Relaxed point defects in AgAsSe2Ba4 (P4/mmm)

Each is one defect in a periodic cell, named by the atoms that it adds and removes. Nearby atoms may have rearranged, and its site needn't be the most stable one. Unless it was free, the lattice is the bulk crystal's, which may come from another functional.

One Ag vacancy (Ag5As6Ba24Se12, net moment 0.8 μB), relaxed in r2SCAN+rVV10:
47
Lattice="6.6362 6.6362 0 0 13.2725 0 13.2725 13.2725 20.0773" pbc="T T T"
Ba 0 3.246 0
As 3.318 3.318 0
Ag 0 6.636 0
Ba 3.391 6.636 0
Ba 0 10.027 0
As 3.318 9.954 0
Ba 3.246 13.272 0
Ba 6.636 6.636 3.249
Se 3.33 6.636 3.336
Se 6.636 9.943 3.336
Se 3.307 13.272 3.336
Ba 6.636 13.272 3.308
Se 6.636 16.602 3.336
Ba 3.318 3.318 3.35
Ba 3.318 9.954 3.35
Ag 6.636 6.636 6.632
Ba 6.636 9.947 6.688
As 9.954 9.954 6.691
Ag 6.636 13.272 6.672
Ba 9.962 13.272 6.688
Ba 6.636 16.598 6.688
As 9.954 16.591 6.691
Ba 9.947 19.909 6.688
Ba 6.636 6.636 10.039
Se 6.636 9.955 10.039
Ba 9.954 9.954 10.039
Ba 6.636 13.272 10.039
Se 9.954 13.272 10.039
Se 6.636 16.59 10.039
Ba 9.954 16.591 10.039
Se 9.955 19.909 10.039
As 9.954 9.954 13.386
Ba 9.962 13.272 13.389
Ag 13.272 13.272 13.445
As 9.954 16.591 13.386
Ba 13.272 16.583 13.389
Ba 9.947 19.909 13.389
Ag 13.272 19.909 13.406
Ba 13.272 23.234 13.389
Se 13.272 16.579 16.741
Ba 16.591 16.591 16.727
Se 16.602 19.909 16.741
Se 13.272 23.238 16.741
Ba 16.591 23.227 16.727
Se 16.579 26.545 16.741
Ba 13.272 13.272 16.828
Ba 13.272 19.909 16.77
